Relaxed structures: La9Ga4

Films of La9Ga4 were cut with (001), (110) or (101) faces. Each has the bulk's composition, and bare surfaces. The in-plane lattice was held at the bulk's, and all atoms relaxed.

La9Ga4 (I4/m), relaxed in PBEsol:
{"group": "I4/m", "cell": {"a": 12.207, "c": 5.037}, "sites": [["Ga", "8h", 0.1103, 0.7711, 0], ["La", "2a", 0, 0, 0], ["La", "8h", 0.1006, 0.3645, 0], ["La", "8h", 0.1043, 0.1952, 0.5]]}

The (001) surface of La9Ga4 (I4/m), 7.6 Å film, relaxed in r2SCAN:
39
Lattice="12.4193 0 0 0 12.4193 0 0 0 18.0375" pbc="T T F"
La 6.21 6.21 5.881
La 4.906 1.845 6.453
La 10.575 4.906 6.453
La 1.845 7.514 6.453
La 7.514 10.575 6.453
La 9.952 1.331 6.576
La 1.331 2.467 6.576
Ga 7.615 3.373 6.609
Ga 3.373 4.804 6.609
Ga 9.047 7.615 6.609
Ga 4.804 9.047 6.609
La 11.088 9.952 6.576
La 2.467 11.088 6.576
La 0 0 9.019
La 7.707 1.082 9.019
Ga 2.897 1.465 9.019
Ga 10.954 2.897 9.019
La 5.155 4.055 9.019
La 1.082 4.712 9.019
La 8.364 5.155 9.019
La 4.055 7.264 9.019
La 11.337 7.707 9.019
La 7.264 8.364 9.019
Ga 1.465 9.522 9.019
Ga 9.522 10.954 9.019
La 4.712 11.337 9.019
Ga 7.615 3.373 11.428
Ga 3.373 4.804 11.428
Ga 9.047 7.615 11.428
Ga 4.804 9.047 11.428
La 9.952 1.331 11.461
La 1.331 2.467 11.461
La 11.088 9.952 11.461
La 2.467 11.088 11.461
La 4.906 1.845 11.585
La 10.575 4.906 11.585
La 1.845 7.514 11.585
La 7.514 10.575 11.585
La 6.21 6.21 12.156

The (001) surface of La9Ga4 (I4/m), 7.6 Å film, relaxed in PBEsol:
39
Lattice="12.2068 0 0 0 12.2068 0 0 0 18.0375" pbc="T T F"
La 6.103 6.103 5.962
La 4.809 1.772 6.572
La 10.435 4.809 6.572
La 1.772 7.398 6.572
La 7.398 10.435 6.572
La 9.769 1.17 6.654
La 1.17 2.438 6.654
Ga 7.505 3.319 6.666
Ga 3.319 4.702 6.666
Ga 8.887 7.505 6.666
Ga 4.702 8.887 6.666
La 11.037 9.769 6.654
La 2.438 11.037 6.654
La 0 0 9.019
La 7.592 1.1 9.019
Ga 2.826 1.446 9.019
Ga 10.761 2.826 9.019
La 5.119 3.953 9.019
La 1.1 4.615 9.019
La 8.254 5.119 9.019
La 3.953 7.088 9.019
La 11.107 7.592 9.019
La 7.088 8.254 9.019
Ga 1.446 9.381 9.019
Ga 9.381 10.761 9.019
La 4.615 11.107 9.019
La 9.769 1.17 11.384
La 1.17 2.438 11.384
Ga 7.505 3.319 11.372
Ga 3.319 4.702 11.372
Ga 8.887 7.505 11.372
Ga 4.702 8.887 11.372
La 11.037 9.769 11.384
La 2.438 11.037 11.384
La 4.809 1.772 11.466
La 10.435 4.809 11.466
La 1.772 7.398 11.466
La 7.398 10.435 11.466
La 6.103 6.103 12.076

The (110) surface of La9Ga4 (I4/m), 8.6 Å film, relaxed in r2SCAN:
13
Lattice="9.1579 -0.0338 0 -1.4556 4.9879 0 0 0 21.0276" pbc="T T F"
La 1.21 3.059 6.647
Ga 7.374 2.152 7.676
La 0.686 0.2 7.947
La 4.3 1.255 8.482
La 5.253 4.239 9.267
Ga 2.152 3.334 9.505
La -0.728 2.494 10.514
Ga 5.551 1.62 11.523
La 2.449 0.715 11.761
La 3.402 3.699 12.545
La 7.016 4.754 13.081
Ga 0.329 2.802 13.351
La 6.493 1.895 14.381

The (110) surface of La9Ga4 (I4/m), 8.6 Å film, relaxed in PBEsol:
13
Lattice="8.9914 0.0006 0 -1.411 4.835 0 0 0 21.0276" pbc="T T F"
La 1.305 3.004 6.682
Ga 7.326 2.138 7.665
La 0.747 0.218 7.991
La 4.34 1.267 8.421
La 5.178 4.134 9.441
Ga 2.129 3.245 9.533
La -0.705 2.417 10.514
Ga 5.451 1.591 11.494
La 2.403 0.701 11.587
La 3.241 3.569 12.606
La 6.833 4.617 13.036
Ga 0.255 2.698 13.363
La 6.275 1.831 14.346

The (101) surface of La9Ga4 (I4/m), 9.3 Å film, relaxed in r2SCAN:
26
Lattice="9.1579 -0.0091 0 -0.7278 9.129 0 0 0 21.3411" pbc="T T F"
La 6.102 4.636 6.548
La 1.733 1.94 6.857
La 8.511 7.119 7.045
Ga -0.289 4.021 7.731
Ga 4.495 2.535 7.94
La 3.156 8.434 7.975
La 7.348 1.186 8.284
Ga 5.812 6.951 8.58
La 2.916 5.074 8.737
Ga 1.112 0.046 9.248
La -0.102 6.2 9.871
La 6.339 4.34 10.228
La 0.886 2.766 10.609
La 3.956 1.214 10.732
La 6.933 8.761 11.113
La 4.216 6.91 11.47
Ga 3.73 3.935 12.093
La 1.198 8.036 12.604
Ga 7.46 6.149 12.761
La 6.651 2.786 13.057
Ga 0.347 1.445 13.401
La 0.958 4.676 13.366
Ga 4.403 9.088 13.61
La 4.761 5.982 14.296
La 3.108 2.041 14.484
La 7.169 8.464 14.793

The (101) surface of La9Ga4 (I4/m), 9.3 Å film, relaxed in PBEsol:
26
Lattice="8.9914 0.0002 0 -0.7055 8.9637 0 0 0 21.3411" pbc="T T F"
La 5.985 4.605 6.593
La 1.706 1.832 6.936
La 8.392 7.017 7.121
Ga -0.274 3.946 7.767
Ga 4.45 2.454 7.966
La 3.119 8.245 7.987
La 7.263 1.155 8.333
La 2.892 4.951 8.729
Ga 5.756 6.843 8.655
Ga 1.132 0.02 9.342
La -0.022 6.057 9.936
La 6.257 4.248 10.21
La 0.879 2.744 10.625
La 3.879 1.17 10.716
La 6.787 8.629 11.131
La 4.074 6.82 11.405
Ga 3.626 3.894 11.999
La 1.16 7.927 12.612
Ga 7.287 6.035 12.686
La 6.486 2.759 13.008
Ga 0.307 1.46 13.375
La 0.933 4.633 13.354
Ga 4.326 8.932 13.574
La 4.652 5.86 14.22
La 3.052 2.082 14.405
La 7.058 8.272 14.748
